Relaxed point defects in CuCaVO4 (Cmcm)

Each is one defect in a periodic cell, named by the atoms that it adds and removes. Nearby atoms may have rearranged, and its site needn't be the most stable one. Unless it was free, the lattice is the bulk crystal's, which may come from another functional.

One O vacancy (Ca12Cu12O47V12, charge +2), loosely relaxed in r2SCAN:
83
Lattice="9.0906 -4.5114 0 0 9.0229 6.5659 0 -9.0229 6.5659" pbc="T T T"
O 4.667 -4.433 1.641
O 7.471 -4.4 1.643
V 6.058 -3.388 1.642
Cu 3.023 -1.733 1.642
O 1.632 0.174 1.639
O 6.076 -2.43 3.081
O 0.039 -2.349 3.091
O 3.01 2.203 3.068
Ca 3.023 -4.536 3.287
Ca 5.989 -0.114 3.303
Ca 0.012 0.006 3.28
O 9.062 -2.102 3.449
O 6.108 -6.688 3.497
O 3.059 -2.156 3.49
O 1.4 4.443 4.843
Cu 3.012 -7.297 4.936
V 6.112 -5.768 4.939
O 4.723 -4.71 4.924
Cu 6.101 -2.885 4.927
V 3.029 -1.217 4.935
O 1.67 -0.133 4.895
O 7.688 -0.114 4.886
Cu 2.999 1.726 4.908
V 6.108 3.256 4.911
V 0.004 3.385 4.878
O 4.717 4.312 4.925
Cu 0.05 6.223 4.873
O 7.685 -9.14 4.96
V 0.003 -5.638 4.969
O 7.5 -4.729 4.956
O 1.398 -4.576 5.005
Cu 0.072 -2.793 4.969
O 4.433 -0.2 4.973
O 0.024 2.469 6.344
O 9.063 -11.127 6.398
O 6.114 -6.754 6.401
O 2.969 -2.192 6.375
O 6.106 2.335 6.353
O 3.058 6.868 6.359
Ca 5.985 -9.14 6.543
Ca 3.144 -4.497 6.516
Ca 0.101 0.15 6.542
Ca 0.009 -9.019 6.566
Ca 6.1 -0.05 6.576
Ca 3.022 4.489 6.562
O 6.076 -11.455 6.768
O 3.014 -6.82 6.776
O 9.029 -6.778 6.79
O 6.12 -2.465 6.781
O 3.031 2.138 6.76
O 0.037 6.671 6.753
Cu 8.811 -10.631 8.206
O 4.414 -8.823 8.208
O 7.689 -8.823 8.203
V 3.006 -7.799 8.205
V 8.15 -7.159 8.202
Cu 5.859 -6.251 8.208
O 4.727 -4.474 8.206
O 7.546 -4.505 8.205
V 6.151 -3.421 8.207
Cu 2.831 -1.816 8.207
O 1.705 0.11 8.206
O 4.492 0.189 8.206
O 7.722 0.176 8.208
V 3.083 1.188 8.205
Cu 6.089 2.791 8.208
Cu 0.034 2.902 8.208
O 1.415 4.678 8.208
V 0.026 5.737 8.206
O 9.023 -6.782 9.618
O 6.119 -2.465 9.632
O 3.033 2.138 9.65
Ca 6.098 -0.051 9.839
Ca 3.142 -4.498 9.895
Ca 0.098 0.147 9.87
O 6.103 -6.752 10.016
O 2.967 -2.193 10.039
O 0.025 2.467 10.07
O 4.426 -0.195 11.441
O 7.494 -4.725 11.456
Cu 6.101 -2.882 11.486
V 3.024 -1.218 11.479
O 1.664 -0.138 11.515

One O vacancy (Ca12Cu12O47V12, charge +1, atomic moments summing to 0.8 μB), relaxed in r2SCAN:
83
Lattice="9.0906 -4.5114 0 0 9.0229 6.5659 0 -9.0229 6.5659" pbc="T T T"
O 4.651 -4.401 1.64
O 7.464 -4.363 1.643
V 6.042 -3.352 1.641
Cu 3.012 -1.723 1.641
O 1.628 0.164 1.64
O 0.025 -2.358 3.073
O 6.051 -2.391 3.075
O 2.991 2.198 3.07
Ca 3.012 -4.531 3.284
Ca 5.997 -0.055 3.297
Ca 0.004 -0.01 3.281
O 6.105 -6.672 3.483
O 3.03 -2.154 3.488
O 9.076 -2.149 3.465
O 1.412 4.388 4.847
Cu 2.977 -7.294 4.936
V 6.097 -5.726 4.914
O 4.699 -4.673 4.889
O 7.479 -4.67 4.94
Cu 0.061 -2.801 4.915
Cu 6.085 -2.833 4.923
V 3.018 -1.217 4.934
O 1.666 -0.122 4.904
O 7.692 -0.141 4.888
Cu 2.965 1.732 4.911
V 0.005 3.347 4.888
V 6.096 3.297 4.929
Cu 0.051 6.222 4.934
O 7.69 -9.168 4.957
V 0.005 -5.676 4.96
O 1.411 -4.632 5.001
O 4.425 -0.203 4.962
O 4.696 4.348 4.953
O 0.019 2.426 6.348
O 9.077 -11.173 6.383
O 6.072 -6.694 6.353
O 2.969 -2.195 6.371
O 6.104 2.351 6.361
O 3.031 6.87 6.36
Ca 3.168 -4.509 6.516
Ca 0.059 0.087 6.549
Ca 5.998 -9.081 6.551
Ca 6.086 -0.016 6.567
Ca 3.013 4.494 6.563
Ca 0.002 9.013 6.566
O 0.018 -2.297 6.728
O 6.054 -11.416 6.771
O 2.995 -6.824 6.777
O 6.04 -2.386 6.769
O 3.022 2.142 6.763
O 0.024 6.665 6.776
Cu 8.859 -10.703 8.207
O 7.665 -8.996 8.207
O 4.405 -8.827 8.208
V 3.001 -7.799 8.206
V 8.556 -7.493 8.207
Cu 6.173 -6.279 8.204
O 4.739 -4.461 8.206
O 7.533 -4.303 8.208
V 6.093 -3.335 8.206
Cu 2.821 -1.833 8.207
O 1.69 0.105 8.206
O 7.709 0.146 8.208
O 4.479 0.202 8.207
V 3.062 1.188 8.206
Cu 6.093 2.817 8.205
Cu 0.026 2.861 8.207
O 1.408 4.661 8.207
V 0.012 5.707 8.207
O 6.04 -2.386 9.643
O 3.023 2.141 9.649
O 0.019 -2.297 9.685
Ca 6.085 -0.016 9.847
Ca 3.164 -4.509 9.893
Ca 0.059 0.086 9.864
O 2.972 -2.194 10.042
O 6.072 -6.693 10.056
O 0.021 2.426 10.066
O 7.477 -4.668 11.472
Cu 6.09 -2.835 11.489
V 3.018 -1.216 11.479
O 4.423 -0.198 11.453
O 1.664 -0.124 11.508

One Ca vacancy (Ca11Cu12O48V12, charge -2), loosely relaxed in r2SCAN:
83
Lattice="9.0906 -4.5114 0 0 9.0229 6.5659 0 -9.0229 6.5659" pbc="T T T"
O 4.538 -4.229 1.596
V 5.998 -3.285 1.636
Cu 2.806 -1.746 1.616
O 7.274 -4.415 1.698
O 1.812 0.092 1.669
O 9.072 -6.88 3.046
O 6.016 -2.326 3.088
Ca 0.006 -0.051 3.054
O 3.022 2.18 3.078
Ca 3.054 -4.514 3.286
Ca 6.061 0.002 3.281
O 6.064 -6.667 3.474
O 2.99 -2.157 3.471
O 9.064 -2.218 3.467
O 7.713 -9.086 4.871
Cu 2.822 -7.276 4.942
Cu 9.082 -7.306 4.915
V 6.097 -5.691 4.899
V 0.019 -5.635 4.928
O 7.505 -4.674 4.865
O 1.435 -4.598 4.918
O 4.699 -4.639 4.917
Cu 6.049 -2.79 4.927
V 2.991 -1.183 4.892
V 9.06 -1.245 4.904
O 1.586 -0.162 4.873
O 7.662 -0.222 4.923
O 4.394 -0.14 4.9
Cu 3.016 1.72 4.923
V 6.007 3.28 4.938
O 1.346 4.322 4.883
Cu 0.035 6.341 4.923
O 4.528 4.192 4.958
O 6.105 -6.626 6.348
O 3.014 -2.122 6.347
O 9.078 -11.009 6.372
O 9.085 -2.173 6.36
O 6.085 2.291 6.37
O 2.982 6.816 6.352
Ca 6.147 -9 6.566
Ca 3.06 -4.483 6.566
Ca 9.089 -4.51 6.566
Ca 6.027 -0.026 6.564
Ca 2.938 4.491 6.565
O 6.109 -11.325 6.777
O 3.006 -6.801 6.762
O 6.074 -2.387 6.784
O 0.002 -2.336 6.771
O 2.982 2.117 6.784
O 0.011 6.498 6.758
Cu 9.056 -10.852 8.207
O 7.74 -8.83 8.248
O 4.554 -8.713 8.172
V 3.079 -7.792 8.192
Cu 6.076 -6.228 8.208
O 4.692 -4.367 8.232
O 1.424 -4.289 8.207
V 0.027 -3.266 8.227
V 6.096 -3.326 8.239
Cu 3.04 -1.721 8.204
O 4.388 0.13 8.214
O 7.653 0.089 8.211
V 9.069 1.126 8.202
V 2.991 1.183 8.233
Cu 0.005 2.797 8.216
Cu 6.268 2.766 8.19
O 7.501 -4.349 8.259
O 1.582 0.166 8.267
O 1.374 4.576 8.26
O 6.1 -2.35 9.659
O 0.024 -2.292 9.663
O 3.025 2.159 9.657
Ca 3.024 -4.515 9.849
Ca 6.035 0.007 9.844
O 3.072 -2.186 10.042
O 6.066 -6.693 10.052
Ca 9.081 -4.459 10.078
O 0.015 2.37 10.085
O 1.816 -0.095 11.43
O 7.272 -4.601 11.459
Cu 6.293 -2.76 11.513
V 3.091 -1.225 11.493
O 4.55 -0.282 11.532

One Cu vacancy (Ca12Cu11O48V12, charge -1), loosely relaxed in r2SCAN:
83
Lattice="9.0906 -4.5114 0 0 9.0229 6.5659 0 -9.0229 6.5659" pbc="T T T"
O 4.67 -4.365 1.641
O 7.458 -4.363 1.643
V 6.068 -3.317 1.642
Cu 3.062 -1.7 1.641
O 1.636 0.156 1.642
O 6.06 -2.364 3.078
O 0.001 -2.334 3.083
O 3.036 2.147 3.077
Ca 3.031 -4.512 3.284
Ca 0.004 0.034 3.277
Ca 6.094 -0.012 3.278
O 6.049 -6.668 3.486
O 3.043 -2.158 3.484
O 0 2.28 3.668
V 9.087 -10.223 4.879
O 7.68 -9.167 4.907
Cu 3.023 -7.323 4.926
Cu 9.085 -7.322 4.928
V 6.05 -5.712 4.926
O 1.408 -4.66 4.906
O 4.656 -4.665 4.929
O 7.446 -4.671 4.924
Cu 6.071 -2.811 4.926
V 3.041 -1.201 4.922
O 1.644 -0.161 4.926
O 4.435 -0.152 4.918
O 7.679 -0.146 4.939
Cu 3.018 1.698 4.924
V 6.05 3.311 4.922
O 1.407 4.364 4.943
O 4.656 4.358 4.918
Cu 0 6.215 4.922
V 9.087 -1.2 4.97
O 9.089 -11.251 6.184
O 6.044 -6.672 6.358
O 3.05 -2.159 6.356
O 9.088 -2.15 6.416
O 6.048 2.355 6.362
O 3.043 6.865 6.364
Ca 0.004 -8.986 6.572
Ca 6.095 -9.036 6.569
Ca 2.993 -4.528 6.567
Ca 9.086 -4.494 6.559
Ca 6.062 -0.001 6.565
Ca 3.03 4.511 6.565
O 6.062 -11.387 6.771
O 3.037 -6.875 6.772
O 6.058 -2.363 6.774
O 0.001 -2.327 6.768
O 3.029 2.148 6.771
O 0.002 6.69 6.767
O 4.43 -8.88 8.208
O 7.663 -8.775 8.207
V 3.034 -7.831 8.208
Cu 6.053 -6.223 8.207
O 4.65 -4.363 8.207
O 7.442 -4.375 8.209
O 1.428 -4.265 8.208
V 0.001 -3.301 8.207
V 6.049 -3.325 8.208
Cu 3.025 -1.718 8.207
O 1.637 0.137 8.208
O 4.425 0.148 8.208
O 7.692 0.189 8.208
V 3.026 1.189 8.207
Cu 0.002 2.837 8.208
Cu 6.069 2.81 8.207
O 1.403 4.7 8.209
V 0.003 5.741 8.208
O 6.057 -2.362 9.642
O 0 -2.329 9.647
O 3.029 2.148 9.643
Ca 2.993 -4.528 9.847
Ca 6.061 -0.001 9.849
Ca 9.086 -4.496 9.856
O 9.088 -2.151 10.001
O 6.045 -6.671 10.056
O 3.05 -2.158 10.058
O 7.446 -4.67 11.49
Cu 6.073 -2.811 11.489
V 3.041 -1.2 11.492
O 1.645 -0.16 11.487
O 4.435 -0.152 11.496

One V vacancy (Ca12Cu12O48V11, charge -5), relaxed in r2SCAN:
83
Lattice="9.0906 -4.5114 0 0 9.0229 6.5659 0 -9.0229 6.5659" pbc="T T T"
O 4.679 -4.399 1.642
O 7.477 -4.313 1.641
V 6.056 -3.309 1.642
Cu 3.128 -1.773 1.643
O 4.323 0.1 1.643
O 1.563 0.205 1.644
O 0.004 -2.365 3.064
O 6.022 -2.36 3.077
O 3.049 2.132 3.095
Ca 3.017 -4.548 3.279
Ca 9.082 -4.512 3.291
Ca 6.021 0.039 3.296
O 6.089 -6.737 3.454
O 3.028 -2.202 3.459
O 9.08 -2.271 3.657
O 4.65 -4.701 4.849
O 7.649 -9.234 4.907
Cu 2.919 -7.322 4.926
V -0.001 -5.704 4.905
V 6.068 -5.725 4.87
O 1.428 -4.702 4.905
O 7.427 -4.604 4.892
Cu 6.143 -2.822 4.915
Cu 0.034 -2.611 4.926
V 3.02 -1.223 4.903
O 7.656 -0.201 4.941
O 1.669 -0.089 4.89
Cu 2.924 1.696 4.935
V 0.001 3.318 4.935
O 1.441 4.302 4.942
Cu 0.011 6.404 4.918
O 4.438 -0.203 4.957
V 6.071 3.296 4.977
O 4.655 4.323 4.996
O 0 -6.792 6.175
O 6.043 -6.67 6.25
O 3.012 -2.187 6.271
O 6.084 2.286 6.394
O 0.003 2.397 6.402
O 3.024 6.824 6.394
Ca 0.016 0.045 6.542
Ca 6.02 -8.98 6.553
Ca 3.08 -4.508 6.562
Ca 6.055 -0.077 6.568
Ca 3.022 4.477 6.568
Ca 9.086 4.503 6.559
O 0.019 -2.122 6.683
O 6.023 -11.382 6.773
O 3.048 -6.886 6.763
O 6.128 -2.417 6.77
O 2.998 2.118 6.784
O 0.002 6.649 6.778
Cu 9.069 -8.989 8.206
O 7.292 -8.723 8.208
V 2.986 -7.816 8.21
Cu 7.674 -6.722 8.208
O 7.48 -4.485 8.208
O 4.697 -4.352 8.206
O 1.768 -4.301 8.209
V 6.111 -3.403 8.207
Cu 1.417 -2.281 8.207
Cu 9.056 -1.705 8.199
O 1.669 0.052 8.207
O 7.691 0.119 8.206
O 4.501 0.197 8.208
V 3.036 1.123 8.21
V 9.089 1.174 8.207
Cu 6 2.693 8.207
O 1.411 4.649 8.206
O 6.128 -2.419 9.644
O 2.996 2.114 9.641
O 0.014 -2.117 9.733
Ca 6.056 -0.078 9.846
Ca 3.085 -4.516 9.851
Ca 0.016 0.05 9.876
O 0.008 2.406 9.998
O 3.016 -2.195 10.149
O 6.046 -6.671 10.163
O 7.428 -4.6 11.526
Cu 6.146 -2.823 11.5
V 3.023 -1.225 11.512
O 4.438 -0.204 11.455
O 1.672 -0.092 11.524

One V vacancy (Ca12Cu12O48V11, charge -4, atomic moments summing to 1 μB), loosely relaxed in r2SCAN:
83
Lattice="9.0906 -4.5114 0 0 9.0229 6.5659 0 -9.0229 6.5659" pbc="T T T"
Ca 9.085 -4.513 0.002
O 4.676 -4.389 1.643
O 7.469 -4.32 1.643
V 6.058 -3.309 1.643
Cu 3.141 -1.775 1.644
O 1.575 0.209 1.643
O 0.003 -2.37 3.066
O 6.042 -2.355 3.077
O 3.037 2.147 3.088
Ca 3.012 -4.556 3.278
Ca 9.084 -4.507 3.282
Ca 6.03 0.029 3.299
O 6.073 -6.739 3.451
O 3.039 -2.208 3.452
O 9.081 -2.264 3.654
V 9.088 -10.219 4.906
O 7.653 -9.233 4.913
Cu 2.928 -7.323 4.929
V 6.061 -5.735 4.868
O 1.424 -4.705 4.91
O 4.646 -4.713 4.851
O 7.424 -4.625 4.884
Cu 6.15 -2.825 4.917
Cu 0.034 -2.604 4.93
V 3.033 -1.227 4.89
V 9.089 -1.195 4.941
O 4.448 -0.207 4.948
O 7.66 -0.198 4.937
O 1.675 -0.108 4.878
Cu 2.925 1.697 4.929
Cu 9.085 1.904 4.904
O 1.433 4.305 4.939
V 6.062 3.288 4.981
O 4.648 4.313 4.995
O 9.09 -11.295 6.188
O 6.044 -6.69 6.237
O 3.023 -2.2 6.247
O 6.067 2.286 6.4
O 0.002 2.399 6.408
O 3.035 6.818 6.4
Ca 0.016 0.061 6.518
Ca 6.027 -8.99 6.55
Ca 3.078 -4.508 6.551
Ca 6.058 -0.081 6.563
Ca 3.016 4.469 6.57
O 0.012 -2.127 6.694
O 6.043 -11.378 6.775
O 3.039 -6.873 6.768
O 6.141 -2.438 6.78
O 2.977 2.088 6.79
O 9.086 2.134 6.769
Cu 9.073 -8.989 8.205
O 4.341 -8.913 8.209
O 7.323 -8.586 8.207
V 2.997 -7.815 8.21
Cu 7.654 -6.67 8.203
O 7.479 -4.536 8.207
O 4.688 -4.347 8.206
O 1.75 -4.155 8.207
V 6.115 -3.431 8.208
Cu 1.429 -2.217 8.201
Cu 9.067 -1.71 8.205
O 1.664 -0.006 8.207
O 7.69 0.128 8.207
O 4.493 0.191 8.209
V 3.023 1.09 8.21
V 9.084 1.181 8.203
Cu 5.997 2.7 8.209
O 1.401 4.657 8.206
O 6.141 -2.44 9.636
O 2.977 2.085 9.633
O 0.002 -2.124 9.708
Ca 3.079 -4.512 9.862
Ca 6.059 -0.082 9.851
Ca 0.016 0.063 9.897
O 0.006 2.403 10.002
O 6.044 -6.691 10.18
O 3.018 -2.205 10.171
O 7.423 -4.62 11.533
Cu 6.15 -2.825 11.5
V 3.031 -1.229 11.525
O 4.447 -0.211 11.465
O 1.674 -0.11 11.535

One interstitial O atom (Ca12Cu12O49V12, charge -2), loosely relaxed in r2SCAN:
85
Lattice="9.0906 -4.5114 0 0 9.0229 6.5659 0 -9.0229 6.5659" pbc="T T T"
O 4.695 -4.35 1.624
O 7.533 -4.293 1.612
V 6.096 -3.301 1.611
Cu 2.914 -1.657 1.629
O 1.713 -0.008 1.666
O 6.066 -2.331 3.038
O 0.031 -2.309 3.074
O 2.517 1.891 3.241
Ca 3.054 -4.51 3.285
Ca 6.023 0.028 3.277
Ca 0.183 0.103 3.26
O 6.104 -6.635 3.416
O 3.053 -2.199 3.466
O 8.93 -2.071 3.484
Cu 2.865 -7.384 4.822
O 7.475 -4.591 4.845
V 9.046 -10.157 4.893
O 7.674 -9.085 4.851
V 6.117 -5.702 4.867
O 4.658 -4.76 4.929
O 1.386 -4.65 4.922
Cu 0.06 -2.786 4.92
Cu 6.262 -2.754 4.882
V 3.048 -1.291 4.933
V 9.071 -1.142 4.922
O 4.43 -0.205 4.944
O 7.69 -0.079 4.949
V 6.133 3.339 4.948
O 4.682 4.301 4.891
O 1.405 4.369 4.881
Cu 0.067 6.27 4.926
O 1.611 -0.291 5.031
Cu 2.871 1.615 5.035
O 6.194 -6.697 6.255
O 3.073 -2.307 6.3
O 0.036 2.381 6.347
O 8.889 -11.046 6.35
O 6.101 2.376 6.378
O 3.049 6.83 6.359
Ca 6.022 -9.019 6.539
Ca 3.056 4.518 6.527
Ca 0.266 -8.838 6.564
O 2.415 -7.176 6.604
Ca 3.058 -4.816 6.604
Ca 9.009 -4.508 6.557
Ca 6.044 0.072 6.559
O 6.048 -11.37 6.742
O 6.276 -2.242 6.71
O 0.042 -2.335 6.775
O 3.084 2.155 6.804
O 0.041 6.739 6.766
O 4.099 -6.17 8.143
Cu 8.966 -10.634 8.207
O 4.444 -8.83 8.194
O 7.654 -8.791 8.193
V 3.093 -7.69 8.204
Cu 6.052 -6.102 8.177
O 7.308 -4.467 8.187
O 1.373 -4.397 8.199
O 4.483 -3.675 8.177
V 0.021 -3.305 8.198
V 6.114 -3.148 8.176
Cu 3.435 -1.93 8.196
O 4.343 0.011 8.189
O 7.699 0.249 8.188
O 1.509 0.287 8.195
V 3.001 1.154 8.203
Cu 0.05 2.836 8.2
Cu 6.199 2.924 8.177
O 1.408 4.682 8.191
V 0.03 5.775 8.195
O 0.038 -2.348 9.629
O 6.265 -2.237 9.641
O 3.087 2.142 9.611
Ca 3.098 -4.822 9.763
Ca 9.004 -4.52 9.824
Ca 6.034 0.081 9.816
O 6.189 -6.661 10.111
O 3.089 -2.325 10.09
O 0.02 2.368 10.05
O 1.613 -0.312 11.335
V 3.054 -1.298 11.449
O 4.427 -0.203 11.438
Cu 6.203 -2.785 11.46
O 7.501 -4.591 11.554

One interstitial O atom (Ca12Cu12O49V12, charge -1, atomic moments summing to 1 μB), loosely relaxed in r2SCAN:
85
Lattice="9.0906 -4.5114 0 0 9.0229 6.5659 0 -9.0229 6.5659" pbc="T T T"
O 4.687 -4.338 1.626
O 7.526 -4.297 1.614
V 6.095 -3.297 1.613
Cu 2.916 -1.664 1.625
O 1.721 -0.037 1.664
O 6.066 -2.329 3.041
O 0.031 -2.308 3.072
O 2.516 1.88 3.231
Ca 3.047 -4.521 3.283
Ca 6.034 0.022 3.279
Ca 0.173 0.099 3.257
O 6.104 -6.619 3.43
O 3.052 -2.196 3.465
O 8.934 -2.072 3.483
Cu 2.861 -7.396 4.824
V 9.052 -10.158 4.893
O 7.68 -9.084 4.851
V 6.111 -5.686 4.874
O 4.656 -4.749 4.934
O 1.388 -4.648 4.926
O 7.466 -4.581 4.852
Cu 0.064 -2.779 4.916
Cu 6.268 -2.747 4.885
V 3.054 -1.291 4.932
V 9.069 -1.143 4.923
O 4.422 -0.199 4.937
O 7.688 -0.079 4.95
V 6.126 3.349 4.941
O 4.681 4.305 4.888
O 1.402 4.369 4.883
Cu 0.067 6.264 4.921
O 1.617 -0.294 5.026
Cu 2.839 1.597 5.029
O 8.901 -11.053 6.35
O 6.184 -6.674 6.28
O 3.095 -2.299 6.309
O 0.036 2.379 6.347
O 6.1 2.398 6.375
O 3.053 6.829 6.357
Ca 6.036 -9.021 6.534
Ca 3.051 4.505 6.529
Ca 0.248 -8.857 6.567
O 2.431 -7.186 6.612
Ca 3.05 -4.82 6.602
Ca 9.018 -4.508 6.557
Ca 6.043 0.085 6.557
O 6.051 -11.367 6.743
O 6.278 -2.239 6.715
O 0.041 -2.335 6.771
O 3.079 2.141 6.798
O 0.041 6.736 6.761
Cu 8.965 -10.635 8.205
O 4.447 -8.827 8.191
O 7.655 -8.784 8.192
V 3.08 -7.719 8.203
O 4.099 -6.171 8.153
Cu 6 -6.076 8.173
O 7.293 -4.486 8.187
O 1.38 -4.393 8.199
O 4.49 -3.679 8.181
V 0.026 -3.304 8.196
V 6.124 -3.14 8.178
Cu 3.457 -1.949 8.197
O 4.342 0.001 8.19
O 1.522 0.263 8.196
O 7.692 0.257 8.185
V 3.001 1.146 8.202
Cu 0.054 2.834 8.198
Cu 6.191 2.933 8.186
O 1.403 4.683 8.19
V 0.026 5.775 8.192
O 0.036 -2.344 9.626
O 6.272 -2.233 9.64
O 3.086 2.132 9.612
Ca 3.083 -4.822 9.771
Ca 9.014 -4.516 9.826
Ca 6.04 0.092 9.817
O 0.027 2.37 10.047
O 6.175 -6.644 10.086
O 3.105 -2.319 10.082
O 1.622 -0.315 11.343
V 3.062 -1.296 11.45
O 4.428 -0.202 11.441
O 7.49 -4.583 11.546
Cu 6.231 -2.768 11.461

One interstitial Ca atom (Ca13Cu12O48V12, charge +2), loosely relaxed in r2SCAN:
85
Lattice="9.0906 -4.5114 0 0 9.0229 6.5659 0 -9.0229 6.5659" pbc="T T T"
O 4.692 -4.353 1.642
O 7.494 -4.338 1.643
V 6.089 -3.302 1.642
Cu 3.023 -1.687 1.641
O 1.614 0.105 1.641
O 4.394 0.071 1.642
O 0.037 -2.379 3.103
O 6.069 -2.386 3.104
O 3.055 2.072 3.089
Ca 9.088 -4.547 3.295
Ca 3.093 -4.446 3.308
Ca 5.964 -0.058 3.313
O 6.101 -6.539 3.495
O 3.051 -2.105 3.499
O 0.056 2.319 3.495
O 7.74 -0.148 4.832
Cu 2.971 -7.337 4.9
V 0.031 -5.714 4.945
O 1.423 -4.67 4.924
O 1.689 -0.118 4.936
Cu 2.967 1.684 4.95
V 0.031 3.306 4.903
V 6.088 3.366 4.876
O 1.424 4.351 4.925
Cu 0.062 6.194 4.892
O 7.74 -9.169 5.016
V 6.088 -5.657 4.972
O 4.693 -4.611 4.998
O 7.49 -4.622 4.992
Cu 0.061 -2.826 4.954
Cu 6.088 -2.808 4.978
V 3.025 -1.232 4.972
O 4.472 -0.285 5.105
O 3.05 6.919 6.35
O 0.055 -6.704 6.352
O 6.087 -6.689 6.36
O 2.875 -2.239 6.399
O 0.003 2.382 6.369
O 6.101 2.484 6.353
Ca 5.964 -9.08 6.535
Ca 0.06 0.079 6.54
Ca 6.285 0.21 6.518
Ca 3.093 4.577 6.541
Ca 3.011 -4.641 6.572
Ca 9.087 4.475 6.555
O 6.069 -11.407 6.745
O 0.038 6.642 6.744
O 3.056 -6.951 6.76
O 0.021 -2.414 6.826
O 6.104 -2.31 6.839
O 3.046 2.233 6.758
O 7.548 -8.984 8.207
V 8.967 -7.997 8.205
V 3.016 -7.892 8.208
Cu 0.04 -6.3 8.206
Cu 6.255 -6.34 8.207
O 1.329 -4.462 8.206
O 7.547 -4.502 8.207
O 4.638 -4.122 8.206
V 6.23 -3.381 8.208
Cu 1.575 -1.776 8.221
Ca 4.125 -1.718 8.205
Cu 9.07 -1.689 8.206
O 7.812 0.133 8.207
O 1.811 0.156 8.207
O 4.648 0.423 8.208
V 3.133 1.326 8.207
Cu 6.065 2.957 8.207
O 1.493 4.699 8.208
V 0.099 5.721 8.207
O 0.021 -2.414 9.586
O 6.102 -2.309 9.577
O 3.045 2.232 9.657
Ca 3.01 -4.64 9.841
Ca 0.057 0.084 9.876
Ca 6.284 0.209 9.897
O 2.876 -2.238 10.014
O 0.003 2.386 10.045
O 6.088 -6.689 10.055
O 4.47 -0.281 11.311
O 4.691 -4.614 11.415
O 7.488 -4.619 11.424
Cu 6.093 -2.806 11.438
V 3.025 -1.23 11.442
O 1.688 -0.118 11.477

One interstitial Ca atom (Ca13Cu12O48V12, charge +1, atomic moments summing to 0.9 μB), loosely relaxed in r2SCAN:
85
Lattice="9.0906 -4.5114 0 0 9.0229 6.5659 0 -9.0229 6.5659" pbc="T T T"
O 4.695 -4.361 1.642
O 7.496 -4.341 1.643
V 6.089 -3.307 1.642
Cu 3.019 -1.707 1.639
O 1.608 0.1 1.641
O 4.395 0.06 1.643
O 0.041 -2.372 3.104
O 6.071 -2.389 3.105
O 3.054 2.076 3.076
Ca 3.094 -4.485 3.309
Ca 9.084 -4.544 3.298
Ca 5.965 -0.055 3.314
O 6.12 -6.54 3.502
O 3.048 -2.133 3.491
O 0.048 2.318 3.495
O 7.739 -0.141 4.831
Cu 2.985 -7.335 4.923
V 0.027 -5.707 4.946
O 1.419 -4.663 4.931
O 1.689 -0.129 4.917
Cu 2.978 1.686 4.923
V 0.028 3.312 4.902
V 6.096 3.366 4.873
O 1.42 4.357 4.918
Cu 0.065 6.203 4.894
O 7.739 -9.159 5.018
V 6.097 -5.656 4.976
O 4.701 -4.612 4.997
O 7.497 -4.62 4.999
Cu 0.061 -2.815 4.956
Cu 6.072 -2.785 4.985
V 3.023 -1.247 4.959
O 4.465 -0.291 5.085
O 6.12 2.482 6.348
O 0.048 -6.703 6.352
O 6.091 -6.691 6.363
O 2.868 -2.244 6.386
O 9.088 -2.118 6.366
O 3.048 6.89 6.353
Ca 5.964 -9.077 6.534
Ca 6.268 0.192 6.528
Ca 3.094 4.538 6.541
Ca 3.021 -4.633 6.573
Ca 0.082 0.088 6.553
Ca 9.082 4.478 6.551
O 6.071 -11.41 6.746
O 3.051 2.23 6.719
O 0.042 6.649 6.745
O 3.056 -6.948 6.772
O 0.024 -2.42 6.83
O 6.08 -2.282 6.84
O 7.538 -8.981 8.206
V 8.973 -8.007 8.206
V 3.016 -7.901 8.207
Cu 0.042 -6.304 8.206
Cu 6.281 -6.32 8.207
O 1.33 -4.48 8.207
O 7.57 -4.487 8.207
O 4.6 -4.111 8.207
V 6.214 -3.389 8.208
Cu 1.563 -1.771 8.228
Ca 4.115 -1.689 8.203
Cu 9.062 -1.693 8.205
O 7.822 0.14 8.207
O 1.773 0.154 8.208
O 4.704 0.427 8.208
V 3.141 1.34 8.206
Cu 6.06 2.94 8.207
O 1.497 4.705 8.209
V 0.103 5.726 8.208
O 0.021 -2.423 9.587
O 6.079 -2.281 9.576
O 3.049 2.232 9.693
Ca 3.021 -4.632 9.841
Ca 0.076 0.096 9.863
Ca 6.267 0.192 9.886
O 2.866 -2.242 10.023
O 9.087 -2.112 10.047
O 6.092 -6.692 10.051
O 4.462 -0.284 11.33
O 4.7 -4.613 11.416
O 7.495 -4.615 11.418
Cu 6.078 -2.783 11.432
V 3.022 -1.243 11.453
O 1.686 -0.128 11.495
